Relaxed surfaces of Ag4CdGe2S7 (Cc)

Miller indices refer to the conventional cell with roughly a = 17.8 Å, b = 6.9 Å, c = 10.7 Å, beta = 93.2°. A slab's termination, or an adsorbate's site, needn't be the most stable one. Unless it was free, the lattice is the bulk crystal's, which may come from another functional.

A (010) slab with H added as an adsorbate (24 Ag, 6 Cd, 12 Ge, 1 H and 42 S atoms, net moment 1 μB), relaxed in r2SCAN with the first 56 atoms held:
85
Lattice="10.5878 0 0 1.0283 17.5375 0 0 0 23.042" pbc="T T F"
S 3.339 1.992 5.334
S 8.625 14.658 5.574
S 5.214 11.506 5.856
Ag 5.301 1.01 6.168
S 9.794 6.728 6.247
Ag 6.645 13.462 6.335
S 2.487 9.421 6.412
S 7.063 4.209 6.51
Ag 9.402 12.669 6.583
S 1.671 16.416 6.668
Ag 7.167 10.559 6.941
Cd 4.15 7.698 6.977
Ag 0.62 4.905 7.084
S 6.613 7.843 7.053
Ag 2.236 0.994 7.222
Ge 8.365 2.57 7.167
Ge 2.872 14.767 7.204
S 7.394 0.644 7.264
Ag 4.07 3.24 7.321
Ge 3.644 11.086 7.315
S 1.972 12.765 7.282
Cd 9.799 15.834 7.329
Ge 8.038 6.121 7.36
S 10.467 2.584 7.485
S 4.951 15.1 7.477
S 3.03 5.549 7.621
Ag 11.026 8.448 7.634
S 9.498 10.546 7.715
Ag 5.902 8.765 9.367
S 4.262 10.691 9.418
S 8.302 5.582 9.525
S 5.12 2.866 9.642
Ge 2.731 6.117 9.738
S 7.667 13.052 9.74
Ag 1.375 13.591 9.726
Cd 4.588 16.263 9.722
S 2.108 0.804 9.762
Ag 10.119 3.822 9.828
Ge 9.105 11.185 9.792
S 10.403 15.596 9.828
Ag 6.997 1.194 9.93
S 1.204 7.71 9.986
Ag 2.217 9.963 10.612
S 7.012 16.478 10.556
S 4.595 6.827 10.714
Ag 5.339 12.591 10.714
Ge 3.297 2.416 10.75
S 1.859 4.284 10.802
Ag 6.155 4.823 10.816
Cd 9.368 7.494 10.82
S 7.916 9.572 10.78
Ge 8.539 14.886 10.804
S 10.928 11.635 10.9
S 3.522 14.351 11.017
S 9.041 1.922 11.124
Ag 1.123 17.534 11.175
S 3.69 1.787 12.826
Ge 3.385 11.394 12.826
Ag 6.256 17.251 12.897
S 5.581 11.3 13.047
S 8.764 14.362 12.954
S 9.684 6.429 13.125
Ge 8.428 2.333 13.224
S 6.745 4.001 13.245
Cd 3.827 7.166 13.175
Ag 10.72 12.827 13.173
Ge 3.235 14.914 13.198
Ge 7.606 6.016 13.345
S 2.48 9.41 13.411
Ag 7.678 9.66 13.363
Ag 6.311 13.586 13.459
S 1.83 16.665 13.487
Ag 1.361 1.826 13.614
Cd 9.962 16.495 13.56
Ag 3.592 3.905 13.957
S 6.344 7.587 13.993
Ag 10.858 10.047 14.016
S 7.267 0.677 14.136
Ag 0.82 4.748 14.177
S 2.379 13.062 14.196
S 5.032 15.526 14.258
S 9.989 2.789 14.677
S 8.93 11.167 14.847
S 2.817 5.88 14.972
H 8.972 10.528 16.033

A (010) slab with H added as an adsorbate (24 Ag, 6 Cd, 12 Ge, 1 H and 42 S atoms, net moment 1 μB), relaxed in r2SCAN with the first 56 atoms held:
85
Lattice="10.5878 0 0 1.0283 17.5375 0 0 0 23.042" pbc="T T F"
S 3.339 1.992 5.334
S 8.625 14.658 5.574
S 5.214 11.506 5.856
Ag 5.301 1.01 6.168
S 9.794 6.728 6.247
Ag 6.645 13.462 6.335
S 2.487 9.421 6.412
S 7.063 4.209 6.51
Ag 9.402 12.669 6.583
S 1.671 16.416 6.668
Ag 7.167 10.559 6.941
Cd 4.15 7.698 6.977
Ag 0.62 4.905 7.084
S 6.613 7.843 7.053
Ag 2.236 0.994 7.222
Ge 8.365 2.57 7.167
Ge 2.872 14.767 7.204
S 7.394 0.644 7.264
Ag 4.07 3.24 7.321
Ge 3.644 11.086 7.315
S 1.972 12.765 7.282
Cd 9.799 15.834 7.329
Ge 8.038 6.121 7.36
S 10.467 2.584 7.485
S 4.951 15.1 7.477
S 3.03 5.549 7.621
Ag 11.026 8.448 7.634
S 9.498 10.546 7.715
Ag 5.902 8.765 9.367
S 4.262 10.691 9.418
S 8.302 5.582 9.525
S 5.12 2.866 9.642
Ge 2.731 6.117 9.738
S 7.667 13.052 9.74
Ag 1.375 13.591 9.726
Cd 4.588 16.263 9.722
S 2.108 0.804 9.762
Ag 10.119 3.822 9.828
Ge 9.105 11.185 9.792
S 10.403 15.596 9.828
Ag 6.997 1.194 9.93
S 1.204 7.71 9.986
Ag 2.217 9.963 10.612
S 7.012 16.478 10.556
S 4.595 6.827 10.714
Ag 5.339 12.591 10.714
Ge 3.297 2.416 10.75
S 1.859 4.284 10.802
Ag 6.155 4.823 10.816
Cd 9.368 7.494 10.82
S 7.916 9.572 10.78
Ge 8.539 14.886 10.804
S 10.928 11.635 10.9
S 3.522 14.351 11.017
S 9.041 1.922 11.124
Ag 1.123 17.534 11.175
S 3.654 1.938 12.872
Ge 7.331 6.025 12.926
S 8.918 14.262 12.924
Ag 6.215 17.369 12.867
H 10.026 9.782 12.952
S 9.523 6.347 13.056
Ge 8.336 2.328 13.235
Cd 4.011 7.301 13.208
S 2.642 9.568 13.217
S 5.826 11.527 13.164
Ge 3.26 14.963 13.162
S 6.689 3.865 13.437
Ge 3.708 11.392 13.382
Ag 10.588 12.318 13.392
Ag 6.497 13.896 13.464
Cd 9.953 16.47 13.536
S 1.822 16.64 13.492
Ag 1.329 1.838 13.588
Ag 7.371 9.459 13.566
Ag 3.255 4.193 13.784
S 7.252 0.587 14.128
S 2.402 13.028 14.126
Ag 0.537 4.701 14.242
S 9.76 10.026 14.248
S 6.26 7.372 14.342
S 4.996 15.625 14.268
Ag 0.63 7.937 14.466
S 9.943 2.627 14.716
S 2.422 6.226 14.831

A (010) slab with H added as an adsorbate (24 Ag, 6 Cd, 12 Ge, 1 H and 42 S atoms, net moment 1 μB), relaxed in r2SCAN with the first 56 atoms held:
85
Lattice="10.5878 0 0 1.0283 17.5375 0 0 0 23.042" pbc="T T F"
S 3.339 1.992 5.334
S 8.625 14.658 5.574
S 5.214 11.506 5.856
Ag 5.301 1.01 6.168
S 9.794 6.728 6.247
Ag 6.645 13.462 6.335
S 2.487 9.421 6.412
S 7.063 4.209 6.51
Ag 9.402 12.669 6.583
S 1.671 16.416 6.668
Ag 7.167 10.559 6.941
Cd 4.15 7.698 6.977
Ag 0.62 4.905 7.084
S 6.613 7.843 7.053
Ag 2.236 0.994 7.222
Ge 8.365 2.57 7.167
Ge 2.872 14.767 7.204
S 7.394 0.644 7.264
Ag 4.07 3.24 7.321
Ge 3.644 11.086 7.315
S 1.972 12.765 7.282
Cd 9.799 15.834 7.329
Ge 8.038 6.121 7.36
S 10.467 2.584 7.485
S 4.951 15.1 7.477
S 3.03 5.549 7.621
Ag 11.026 8.448 7.634
S 9.498 10.546 7.715
Ag 5.902 8.765 9.367
S 4.262 10.691 9.418
S 8.302 5.582 9.525
S 5.12 2.866 9.642
Ge 2.731 6.117 9.738
S 7.667 13.052 9.74
Ag 1.375 13.591 9.726
Cd 4.588 16.263 9.722
S 2.108 0.804 9.762
Ag 10.119 3.822 9.828
Ge 9.105 11.185 9.792
S 10.403 15.596 9.828
Ag 6.997 1.194 9.93
S 1.204 7.71 9.986
Ag 2.217 9.963 10.612
S 7.012 16.478 10.556
S 4.595 6.827 10.714
Ag 5.339 12.591 10.714
Ge 3.297 2.416 10.75
S 1.859 4.284 10.802
Ag 6.155 4.823 10.816
Cd 9.368 7.494 10.82
S 7.916 9.572 10.78
Ge 8.539 14.886 10.804
S 10.928 11.635 10.9
S 3.522 14.351 11.017
S 9.041 1.922 11.124
Ag 1.123 17.534 11.175
S 3.728 1.781 12.816
S 8.895 14.269 12.902
Ag 6.323 17.251 12.939
S 5.654 11.352 13.098
Ge 8.445 2.437 13.222
S 6.988 4.215 13.16
S 9.934 6.634 13.189
Cd 4.032 7.23 13.245
Ag 10.003 11.732 13.163
Ge 3.263 14.906 13.182
S 2.485 9.45 13.294
S 6.565 7.687 13.376
Ge 3.536 11.305 13.406
Ag 6.464 13.68 13.416
Cd 9.937 16.484 13.537
S 1.834 16.62 13.485
Ag 1.406 1.806 13.6
Ag 3.708 3.917 13.916
Ge 7.928 6.1 14.034
S 2.284 12.994 14.031
S 7.327 0.731 14.145
Ag 0.96 4.79 14.118
Ag 10.216 8.914 14.137
Ag 7.546 9.767 14.198
S 5.044 15.5 14.264
S 10.077 2.857 14.625
S 2.982 5.892 14.969
S 9.359 10.887 15.278
H 8.07 5.89 15.535

A (010) slab (24 Ag, 6 Cd, 12 Ge and 42 S atoms), relaxed in r2SCAN with the first 56 atoms held:
84
Lattice="10.5878 0 0 1.0283 17.5375 0 0 0 23.042" pbc="T T F"
S 3.339 1.992 5.334
S 8.625 14.658 5.574
S 5.214 11.506 5.856
Ag 5.301 1.01 6.168
S 9.794 6.728 6.247
Ag 6.645 13.462 6.335
S 2.487 9.421 6.412
S 7.063 4.209 6.51
Ag 9.402 12.669 6.583
S 1.671 16.416 6.668
Ag 7.167 10.559 6.941
Cd 4.15 7.698 6.977
Ag 0.62 4.905 7.084
S 6.613 7.843 7.053
Ag 2.236 0.994 7.222
Ge 8.365 2.57 7.167
Ge 2.872 14.767 7.204
S 7.394 0.644 7.264
Ag 4.07 3.24 7.321
Ge 3.644 11.086 7.315
S 1.972 12.765 7.282
Cd 9.799 15.834 7.329
Ge 8.038 6.121 7.36
S 10.467 2.584 7.485
S 4.951 15.1 7.477
S 3.03 5.549 7.621
Ag 11.026 8.448 7.634
S 9.498 10.546 7.715
Ag 5.902 8.765 9.367
S 4.262 10.691 9.418
S 8.302 5.582 9.525
S 5.12 2.866 9.642
Ge 2.731 6.117 9.738
S 7.667 13.052 9.74
Ag 1.375 13.591 9.726
Cd 4.588 16.263 9.722
S 2.108 0.804 9.762
Ag 10.119 3.822 9.828
Ge 9.105 11.185 9.792
S 10.403 15.596 9.828
Ag 6.997 1.194 9.93
S 1.204 7.71 9.986
Ag 2.217 9.963 10.612
S 7.012 16.478 10.556
S 4.595 6.827 10.714
Ag 5.339 12.591 10.714
Ge 3.297 2.416 10.75
S 1.859 4.284 10.802
Ag 6.155 4.823 10.816
Cd 9.368 7.494 10.82
S 7.916 9.572 10.78
Ge 8.539 14.886 10.804
S 10.928 11.635 10.9
S 3.522 14.351 11.017
S 9.041 1.922 11.124
Ag 1.123 17.534 11.175
S 3.693 1.777 12.826
S 8.838 14.313 12.92
Ag 6.25 17.215 12.909
S 9.734 6.337 13.069
S 5.67 11.344 13.061
Ge 8.426 2.309 13.229
Cd 3.99 7.063 13.214
Ag 9.879 12.006 13.229
Ge 3.255 14.893 13.182
S 6.757 3.992 13.258
Ge 7.656 5.995 13.342
S 2.605 9.408 13.287
Ag 8.031 9.767 13.319
Ge 3.564 11.343 13.361
Ag 6.429 13.662 13.447
S 1.837 16.618 13.489
Ag 1.364 1.79 13.602
Cd 9.962 16.46 13.561
S 6.45 7.638 13.882
Ag 3.594 3.899 13.961
S 2.264 12.982 14.017
S 7.27 0.644 14.133
Ag 0.835 4.692 14.203
S 5.017 15.488 14.292
Ag 11.102 9.773 14.386
S 9.996 2.735 14.686
S 2.815 5.887 14.968
S 9.137 10.758 15.21

A (010) slab with H added as an adsorbate (24 Ag, 6 Cd, 12 Ge, 1 H and 42 S atoms, net moment 1 μB), relaxed in HSE06+D4 with the first 56 atoms held:
85
Lattice="10.5878 0 0 1.0283 17.5375 0 0 0 23.042" pbc="T T F"
S 3.339 1.992 5.334
S 8.625 14.658 5.574
S 5.214 11.506 5.856
Ag 5.301 1.01 6.168
S 9.794 6.728 6.247
Ag 6.645 13.462 6.335
S 2.487 9.421 6.412
S 7.063 4.209 6.51
Ag 9.402 12.669 6.583
S 1.671 16.416 6.668
Ag 7.167 10.559 6.941
Cd 4.15 7.698 6.977
Ag 0.62 4.905 7.084
S 6.613 7.843 7.053
Ag 2.236 0.994 7.222
Ge 8.365 2.57 7.167
Ge 2.872 14.767 7.204
S 7.394 0.644 7.264
Ag 4.07 3.24 7.321
Ge 3.644 11.086 7.315
S 1.972 12.765 7.282
Cd 9.799 15.834 7.329
Ge 8.038 6.121 7.36
S 10.467 2.584 7.485
S 4.951 15.1 7.477
S 3.03 5.549 7.621
Ag 11.026 8.448 7.634
S 9.498 10.546 7.715
Ag 5.902 8.765 9.367
S 4.262 10.691 9.418
S 8.302 5.582 9.525
S 5.12 2.866 9.642
Ge 2.731 6.117 9.738
S 7.667 13.052 9.74
Ag 1.375 13.591 9.726
Cd 4.588 16.263 9.722
S 2.108 0.804 9.762
Ag 10.119 3.822 9.828
Ge 9.105 11.185 9.792
S 10.403 15.596 9.828
Ag 6.997 1.194 9.93
S 1.204 7.71 9.986
Ag 2.217 9.963 10.612
S 7.012 16.478 10.556
S 4.595 6.827 10.714
Ag 5.339 12.591 10.714
Ge 3.297 2.416 10.75
S 1.859 4.284 10.802
Ag 6.155 4.823 10.816
Cd 9.368 7.494 10.82
S 7.916 9.572 10.78
Ge 8.539 14.886 10.804
S 10.928 11.635 10.9
S 3.522 14.351 11.017
S 9.041 1.922 11.124
Ag 1.123 17.534 11.175
S 3.696 1.796 12.81
Ge 3.402 11.46 12.816
S 8.785 14.371 12.933
Ag 6.267 17.275 12.863
S 9.677 6.537 13.147
Cd 3.823 7.155 13.128
S 5.585 11.454 13.064
Ge 8.454 2.346 13.205
S 6.807 4.028 13.211
Ag 10.669 12.709 13.233
Ge 3.209 14.926 13.164
S 2.593 9.433 13.349
Ag 7.386 9.618 13.335
Ge 7.63 6.035 13.4
Ag 6.361 13.735 13.478
S 1.772 16.633 13.457
Ag 1.359 1.715 13.575
Cd 9.911 16.498 13.584
Ag 3.602 3.891 13.948
Ag 10.901 9.838 13.874
Ag 0.791 4.781 14.004
S 7.269 0.719 14.121
S 6.29 7.515 14.066
S 2.37 13.078 14.161
S 4.966 15.602 14.236
S 8.981 11.093 14.544
S 10.032 2.807 14.614
S 2.781 5.877 14.889
H 9.069 10.778 15.846

A (010) slab with H added as an adsorbate (24 Ag, 6 Cd, 12 Ge, 1 H and 42 S atoms, net moment 1 μB), relaxed in HSE06+D4 with the first 56 atoms held:
85
Lattice="10.5878 0 0 1.0283 17.5375 0 0 0 23.042" pbc="T T F"
S 3.339 1.992 5.334
S 8.625 14.658 5.574
S 5.214 11.506 5.856
Ag 5.301 1.01 6.168
S 9.794 6.728 6.247
Ag 6.645 13.462 6.335
S 2.487 9.421 6.412
S 7.063 4.209 6.51
Ag 9.402 12.669 6.583
S 1.671 16.416 6.668
Ag 7.167 10.559 6.941
Cd 4.15 7.698 6.977
Ag 0.62 4.905 7.084
S 6.613 7.843 7.053
Ag 2.236 0.994 7.222
Ge 8.365 2.57 7.167
Ge 2.872 14.767 7.204
S 7.394 0.644 7.264
Ag 4.07 3.24 7.321
Ge 3.644 11.086 7.315
S 1.972 12.765 7.282
Cd 9.799 15.834 7.329
Ge 8.038 6.121 7.36
S 10.467 2.584 7.485
S 4.951 15.1 7.477
S 3.03 5.549 7.621
Ag 11.026 8.448 7.634
S 9.498 10.546 7.715
Ag 5.902 8.765 9.367
S 4.262 10.691 9.418
S 8.302 5.582 9.525
S 5.12 2.866 9.642
Ge 2.731 6.117 9.738
S 7.667 13.052 9.74
Ag 1.375 13.591 9.726
Cd 4.588 16.263 9.722
S 2.108 0.804 9.762
Ag 10.119 3.822 9.828
Ge 9.105 11.185 9.792
S 10.403 15.596 9.828
Ag 6.997 1.194 9.93
S 1.204 7.71 9.986
Ag 2.217 9.963 10.612
S 7.012 16.478 10.556
S 4.595 6.827 10.714
Ag 5.339 12.591 10.714
Ge 3.297 2.416 10.75
S 1.859 4.284 10.802
Ag 6.155 4.823 10.816
Cd 9.368 7.494 10.82
S 7.916 9.572 10.78
Ge 8.539 14.886 10.804
S 10.928 11.635 10.9
S 3.522 14.351 11.017
S 9.041 1.922 11.124
Ag 1.123 17.534 11.175
Ag 6.223 17.402 12.837
S 3.654 1.934 12.855
Ge 7.328 6.044 12.916
H 10.082 9.78 12.893
S 8.91 14.282 12.914
S 9.506 6.362 13.027
S 5.833 11.571 13.13
Ge 3.257 14.978 13.134
Ge 8.351 2.352 13.206
Cd 4.022 7.353 13.161
S 2.676 9.613 13.18
S 6.696 3.882 13.371
Ge 3.729 11.429 13.355
Ag 10.55 12.328 13.358
Ag 1.325 1.768 13.545
Ag 7.407 9.47 13.48
Ag 6.499 13.936 13.482
Cd 9.931 16.477 13.534
S 1.794 16.617 13.471
Ag 3.361 4.195 13.753
Ag 0.583 4.707 14.036
S 7.265 0.622 14.098
S 2.409 13.044 14.074
S 9.794 10.018 14.184
S 4.976 15.66 14.236
S 6.265 7.409 14.298
Ag 0.64 7.938 14.442
S 9.967 2.675 14.647
S 2.449 6.224 14.722

A (010) slab (24 Ag, 6 Cd, 12 Ge and 42 S atoms), relaxed in HSE06+D4 with the first 56 atoms held:
84
Lattice="10.5878 0 0 1.0283 17.5375 0 0 0 23.042" pbc="T T F"
S 3.339 1.992 5.334
S 8.625 14.658 5.574
S 5.214 11.506 5.856
Ag 5.301 1.01 6.168
S 9.794 6.728 6.247
Ag 6.645 13.462 6.335
S 2.487 9.421 6.412
S 7.063 4.209 6.51
Ag 9.402 12.669 6.583
S 1.671 16.416 6.668
Ag 7.167 10.559 6.941
Cd 4.15 7.698 6.977
Ag 0.62 4.905 7.084
S 6.613 7.843 7.053
Ag 2.236 0.994 7.222
Ge 8.365 2.57 7.167
Ge 2.872 14.767 7.204
S 7.394 0.644 7.264
Ag 4.07 3.24 7.321
Ge 3.644 11.086 7.315
S 1.972 12.765 7.282
Cd 9.799 15.834 7.329
Ge 8.038 6.121 7.36
S 10.467 2.584 7.485
S 4.951 15.1 7.477
S 3.03 5.549 7.621
Ag 11.026 8.448 7.634
S 9.498 10.546 7.715
Ag 5.902 8.765 9.367
S 4.262 10.691 9.418
S 8.302 5.582 9.525
S 5.12 2.866 9.642
Ge 2.731 6.117 9.738
S 7.667 13.052 9.74
Ag 1.375 13.591 9.726
Cd 4.588 16.263 9.722
S 2.108 0.804 9.762
Ag 10.119 3.822 9.828
Ge 9.105 11.185 9.792
S 10.403 15.596 9.828
Ag 6.997 1.194 9.93
S 1.204 7.71 9.986
Ag 2.217 9.963 10.612
S 7.012 16.478 10.556
S 4.595 6.827 10.714
Ag 5.339 12.591 10.714
Ge 3.297 2.416 10.75
S 1.859 4.284 10.802
Ag 6.155 4.823 10.816
Cd 9.368 7.494 10.82
S 7.916 9.572 10.78
Ge 8.539 14.886 10.804
S 10.928 11.635 10.9
S 3.522 14.351 11.017
S 9.041 1.922 11.124
Ag 1.123 17.534 11.175
S 3.693 1.779 12.811
S 8.83 14.336 12.912
Ag 6.251 17.251 12.873
S 5.694 11.395 13.036
S 9.749 6.393 13.064
Ge 8.456 2.338 13.208
S 6.801 4.018 13.233
Cd 4.004 7.115 13.18
S 2.65 9.448 13.226
Ag 9.913 12.045 13.188
Ge 3.252 14.901 13.156
Ag 8.048 9.751 13.301
Ge 7.689 6.011 13.372
Ge 3.606 11.368 13.356
Ag 6.436 13.71 13.49
S 1.797 16.581 13.464
Ag 1.361 1.683 13.569
Cd 9.927 16.472 13.57
S 6.463 7.649 13.843
Ag 3.696 3.919 13.896
S 2.289 12.985 13.988
S 7.282 0.692 14.106
Ag 0.872 4.716 14.054
Ag 11.141 9.751 14.345
S 4.993 15.531 14.262
S 10.042 2.77 14.623
S 2.846 5.886 14.885
S 9.185 10.779 15.145
